Relaxed structures from a DFT study of Ni(CH3C(O)CC(CH3)O) adsorbed on Al/Ni-terminated NiAl(110)

They can include metastable forms and reference structures, such as a clean host or a free molecule. Learned potentials proposed many of the starting structures, and made any amorphous part.

A slab (Al32C5H6Ni33O2), relaxed in rev-vdW-DF2 with the first 32 atoms held:
78
Lattice="9.9787 0 0 -3.3262 9.408 0 0 0 25" pbc="T T F"
Ni 0 0 6
Al 2.495 0 6
Ni 4.989 0 6
Al 7.484 0 6
Al -0.832 2.352 6
Ni 1.663 2.352 6
Al 4.158 2.352 6
Ni 6.652 2.352 6
Ni -1.663 4.704 6
Al 0.832 4.704 6
Ni 3.326 4.704 6
Al 5.821 4.704 6
Al -2.495 7.056 6
Ni 0 7.056 6
Al 2.495 7.056 6
Ni 4.989 7.056 6
Al 0.832 1.176 8.037
Ni 3.326 1.176 8.037
Al 5.821 1.176 8.037
Ni 8.316 1.176 8.037
Ni 0 3.528 8.037
Al 2.495 3.528 8.037
Ni 4.989 3.528 8.037
Al 7.484 3.528 8.037
Al -0.832 5.88 8.037
Ni 1.663 5.88 8.037
Al 4.158 5.88 8.037
Ni 6.653 5.88 8.037
Ni -1.663 8.232 8.037
Al 0.832 8.232 8.037
Ni 3.326 8.232 8.037
Al 5.821 8.232 8.037
Al 2.496 0.001 10.032
Ni 1.648 2.341 10.014
Al 4.136 2.321 10.014
Ni 6.627 2.363 10.024
Al 9.13 2.369 10.004
Ni 3.347 4.684 10.028
Al 2.517 7.044 10.004
Al -2.473 7.087 10.031
Ni 1.658 9.388 10.016
Al 7.476 0.001 10.058
Ni 9.964 0.007 10.058
Ni -1.666 4.749 10.143
Al 0.836 4.698 10.059
Ni 0.013 7.044 10.055
Ni 5.031 7.065 10.135
Al 5.836 4.724 10.155
Ni 8.315 1.246 11.924
Ni -0.038 3.472 11.931
Ni 1.732 5.904 11.928
Ni 3.286 8.176 11.933
Ni 3.306 1.147 11.971
Ni 4.85 3.336 12.013
Ni -1.616 8.294 11.961
Al 7.409 3.513 12.14
Ni 6.861 6.188 12.114
Al 5.83 1.119 12.165
Al 0.833 1.19 12.165
Al 2.437 3.518 12.163
Al 4.179 5.807 12.15
Al 0.844 8.236 12.169
Al -0.703 5.873 12.316
Al 5.761 8.349 12.31
Ni 5.856 4.705 13.598
O -0.815 5.484 14.144
C 6.954 6.307 14.11
O 5.546 8.196 14.158
C -1.922 5.674 14.783
C 6.155 7.264 14.814
H -1.249 4.3 16.24
C 8.109 5.205 16.212
C 5.991 7.381 16.308
H 5.259 8.171 16.509
H 7.124 4.987 16.635
H -1.37 5.961 16.841
H 5.645 6.444 16.762
H 6.943 7.656 16.788

A slab (Al32C5H6Ni33O2), relaxed in rev-vdW-DF2 with the first 32 atoms held:
78
Lattice="9.9787 0 0 -3.3262 9.408 0 0 0 25" pbc="T T F"
Ni 0 0 6
Al 2.495 0 6
Ni 4.989 0 6
Al 7.484 0 6
Al -0.832 2.352 6
Ni 1.663 2.352 6
Al 4.158 2.352 6
Ni 6.652 2.352 6
Ni -1.663 4.704 6
Al 0.832 4.704 6
Ni 3.326 4.704 6
Al 5.821 4.704 6
Al -2.495 7.056 6
Ni 0 7.056 6
Al 2.495 7.056 6
Ni 4.989 7.056 6
Al 0.832 1.176 8.037
Ni 3.326 1.176 8.037
Al 5.821 1.176 8.037
Ni 8.316 1.176 8.037
Ni 0 3.528 8.037
Al 2.495 3.528 8.037
Ni 4.989 3.528 8.037
Al 7.484 3.528 8.037
Al -0.832 5.88 8.037
Ni 1.663 5.88 8.037
Al 4.158 5.88 8.037
Ni 6.653 5.88 8.037
Ni -1.663 8.232 8.037
Al 0.832 8.232 8.037
Ni 3.326 8.232 8.037
Al 5.821 8.232 8.037
Ni -0.003 0.017 10.019
Al 7.489 0.002 10.034
Ni 1.645 2.34 10.004
Al 9.136 2.362 10.037
Ni -1.663 4.71 10.036
Al 0.836 4.696 10.027
Ni 0.011 7.045 10.019
Al 2.499 7.042 10.039
Al -2.467 7.092 9.99
Al -0.832 9.393 10.013
Ni 5.002 0.006 10.067
Al 4.148 2.342 10.054
Ni 6.625 2.349 10.125
Ni 3.358 4.712 10.112
Ni 5.006 7.034 10.068
Al 5.82 4.689 10.156
Ni 3.264 1.085 11.917
Ni 8.328 1.179 11.943
Ni 1.648 5.846 11.943
Ni 6.784 6.085 11.932
Ni 3.347 8.212 11.917
Ni 0.016 3.532 11.957
Ni -1.636 8.256 11.958
Ni 4.83 3.39 12.091
Al 2.438 3.479 12.127
Al 0.847 8.187 12.146
Al 0.819 1.174 12.165
Al 7.541 3.53 12.169
Al -0.809 5.88 12.193
Al 5.824 8.28 12.168
Al 5.853 1.106 12.329
Al 4.166 5.894 12.324
Ni 6.139 4.679 13.639
C 4.699 3.394 14.114
O 5.489 1.157 14.151
O 4.115 5.715 14.18
C 4.878 2.13 14.747
C 4.463 4.606 14.839
H 3.856 0.73 15.962
C 4.28 1.739 16.07
C 4.519 4.817 16.328
H 3.502 2.428 16.41
H 4.906 5.827 16.521
H 5.067 1.675 16.84
H 5.148 4.083 16.84
H 3.501 4.773 16.752

A slab (Al32C5H6Ni33O2), relaxed in rev-vdW-DF2 with the first 32 atoms held:
78
Lattice="9.9787 0 0 -3.3262 9.408 0 0 0 25" pbc="T T F"
Ni 0 0 6
Al 2.495 0 6
Ni 4.989 0 6
Al 7.484 0 6
Al -0.832 2.352 6
Ni 1.663 2.352 6
Al 4.158 2.352 6
Ni 6.652 2.352 6
Ni -1.663 4.704 6
Al 0.832 4.704 6
Ni 3.326 4.704 6
Al 5.821 4.704 6
Al -2.495 7.056 6
Ni 0 7.056 6
Al 2.495 7.056 6
Ni 4.989 7.056 6
Al 0.832 1.176 8.037
Ni 3.326 1.176 8.037
Al 5.821 1.176 8.037
Ni 8.316 1.176 8.037
Ni 0 3.528 8.037
Al 2.495 3.528 8.037
Ni 4.989 3.528 8.037
Al 7.484 3.528 8.037
Al -0.832 5.88 8.037
Ni 1.663 5.88 8.037
Al 4.158 5.88 8.037
Ni 6.653 5.88 8.037
Ni -1.663 8.232 8.037
Al 0.832 8.232 8.037
Ni 3.326 8.232 8.037
Al 5.821 8.232 8.037
Ni 0.009 0.005 10.007
Ni 1.655 2.338 10
Al 4.129 2.314 9.991
Al 9.131 2.355 10.023
Al 0.843 4.715 10.039
Ni 3.336 4.715 10.032
Al -2.47 7.086 10.007
Al 2.507 7.053 10.05
Ni 4.985 7.054 10.035
Al -0.824 9.399 10.04
Ni 1.671 9.394 10.049
Al 4.154 9.403 10.048
Ni 6.627 2.331 10.125
Ni -1.649 4.731 10.13
Al 5.83 4.707 10.119
Ni 0.017 7.052 10.05
Ni 8.34 1.157 11.925
Ni 4.83 3.349 11.907
Ni 0.038 3.507 11.891
Ni 6.768 6.083 11.947
Ni 3.338 1.14 11.959
Ni 1.673 5.878 11.96
Ni -1.628 8.234 11.97
Ni 3.338 8.236 11.969
Al 0.85 1.169 12.144
Al 2.463 3.512 12.159
Al 7.505 3.516 12.178
Al 4.18 5.868 12.206
Al 0.852 8.222 12.18
Al 5.827 8.272 12.172
Al 5.854 1.157 12.499
Al -0.803 5.87 12.489
Ni 5.852 4.633 13.546
O 6.059 1.604 14.301
C 7.365 3.618 14.291
O -0.946 5.323 14.266
C -1.513 4.308 14.848
C 6.557 2.628 14.932
H 0.236 3.48 15.696
C -0.755 3.816 16.048
H 5.045 2.678 16.43
C 6.145 2.7 16.378
H 8.735 2.986 16.567
H -0.578 4.649 16.744
H 6.504 1.804 16.909
H 6.51 3.604 16.878

A slab (Al32C5H6Ni33O2), relaxed in rev-vdW-DF2 with the first 32 atoms held:
78
Lattice="9.9787 0 0 -3.3262 9.408 0 0 0 25" pbc="T T F"
Ni 0 0 6
Al 2.495 0 6
Ni 4.989 0 6
Al 7.484 0 6
Al -0.832 2.352 6
Ni 1.663 2.352 6
Al 4.158 2.352 6
Ni 6.652 2.352 6
Ni -1.663 4.704 6
Al 0.832 4.704 6
Ni 3.326 4.704 6
Al 5.821 4.704 6
Al -2.495 7.056 6
Ni 0 7.056 6
Al 2.495 7.056 6
Ni 4.989 7.056 6
Al 0.832 1.176 8.037
Ni 3.326 1.176 8.037
Al 5.821 1.176 8.037
Ni 8.316 1.176 8.037
Ni 0 3.528 8.037
Al 2.495 3.528 8.037
Ni 4.989 3.528 8.037
Al 7.484 3.528 8.037
Al -0.832 5.88 8.037
Ni 1.663 5.88 8.037
Al 4.158 5.88 8.037
Ni 6.653 5.88 8.037
Ni -1.663 8.232 8.037
Al 0.832 8.232 8.037
Ni 3.326 8.232 8.037
Al 5.821 8.232 8.037
Ni 0.011 0 10.018
Ni 5.001 0.006 10.031
Al 7.508 0.038 9.996
Ni 1.65 2.329 10.003
Al 4.149 2.355 10.025
Ni 6.642 2.36 10.025
Al 9.135 2.35 10.023
Al 5.807 4.704 10.043
Al -2.494 7.058 10.033
Al -0.821 9.401 10.035
Ni -1.663 4.714 10.058
Al 0.828 4.691 10.062
Ni 3.327 4.745 10.12
Ni 0.004 7.017 10.137
Al 2.482 7.053 10.14
Ni 4.967 7.067 10.063
Ni -0.063 3.452 11.942
Ni 4.959 3.498 11.943
Ni 6.633 5.893 11.92
Ni -1.669 8.239 11.938
Ni 3.476 8.402 11.94
Ni 3.321 1.199 11.955
Ni 8.327 1.207 11.964
Al 2.455 3.459 12.097
Ni 1.6 5.71 12.1
Al 0.806 8.3 12.128
Al 0.831 1.161 12.164
Al 5.813 1.191 12.201
Al 7.438 3.527 12.155
Al 5.865 8.247 12.173
Al -0.9 5.855 12.337
Al 4.163 5.922 12.32
Ni 2.294 7.457 13.668
C 1.677 5.671 14.118
O 4.044 5.527 14.151
O -0.691 5.886 14.179
C 2.908 5.4 14.791
C 0.44 5.891 14.81
H 3.79 3.971 16.066
C 3.07 4.798 16.159
C 0.289 6.186 16.279
H -0.466 6.976 16.392
H 2.134 4.416 16.578
H -0.104 5.293 16.794
H 1.218 6.501 16.762
H 3.512 5.529 16.854

A slab (Al32C5H6Ni33O2), relaxed in rev-vdW-DF2 with the first 32 atoms held:
78
Lattice="9.9787 0 0 -3.3262 9.408 0 0 0 25" pbc="T T F"
Ni 0 0 6
Al 2.495 0 6
Ni 4.989 0 6
Al 7.484 0 6
Al -0.832 2.352 6
Ni 1.663 2.352 6
Al 4.158 2.352 6
Ni 6.652 2.352 6
Ni -1.663 4.704 6
Al 0.832 4.704 6
Ni 3.326 4.704 6
Al 5.821 4.704 6
Al -2.495 7.056 6
Ni 0 7.056 6
Al 2.495 7.056 6
Ni 4.989 7.056 6
Al 0.832 1.176 8.037
Ni 3.326 1.176 8.037
Al 5.821 1.176 8.037
Ni 8.316 1.176 8.037
Ni 0 3.528 8.037
Al 2.495 3.528 8.037
Ni 4.989 3.528 8.037
Al 7.484 3.528 8.037
Al -0.832 5.88 8.037
Ni 1.663 5.88 8.037
Al 4.158 5.88 8.037
Ni 6.653 5.88 8.037
Ni -1.663 8.232 8.037
Al 0.832 8.232 8.037
Ni 3.326 8.232 8.037
Al 5.821 8.232 8.037
Ni 0.009 0.005 10.007
Ni 1.655 2.338 10
Al 4.13 2.314 9.991
Al 9.131 2.355 10.023
Al 0.843 4.715 10.039
Ni 3.337 4.715 10.032
Al -2.47 7.086 10.008
Al 2.508 7.052 10.05
Ni 4.985 7.054 10.035
Al -0.824 9.399 10.04
Ni 1.672 9.394 10.049
Al 4.154 9.402 10.048
Ni 6.627 2.331 10.125
Ni -1.648 4.731 10.13
Al 5.831 4.706 10.12
Ni 0.018 7.052 10.05
Ni 8.341 1.157 11.924
Ni 4.831 3.348 11.908
Ni 0.039 3.506 11.891
Ni 6.769 6.082 11.947
Ni 3.339 1.14 11.959
Ni 1.675 5.878 11.96
Ni -1.628 8.234 11.97
Ni 3.339 8.236 11.969
Al 0.85 1.168 12.144
Al 2.463 3.512 12.158
Al 7.505 3.515 12.178
Al 4.182 5.867 12.207
Al 0.853 8.222 12.18
Al 5.828 8.271 12.172
Al 5.855 1.157 12.5
Al -0.802 5.871 12.488
Ni 5.855 4.632 13.546
O 6.066 1.599 14.303
C 7.367 3.615 14.293
O -0.945 5.323 14.264
C -1.505 4.302 14.844
C 6.57 2.618 14.936
H 0.247 3.446 15.653
C -0.73 3.797 16.028
C 6.176 2.679 16.387
H 5.077 2.653 16.454
H 8.76 2.972 16.555
H -0.526 4.626 16.721
H 6.545 1.78 16.907
H 6.545 3.58 16.888
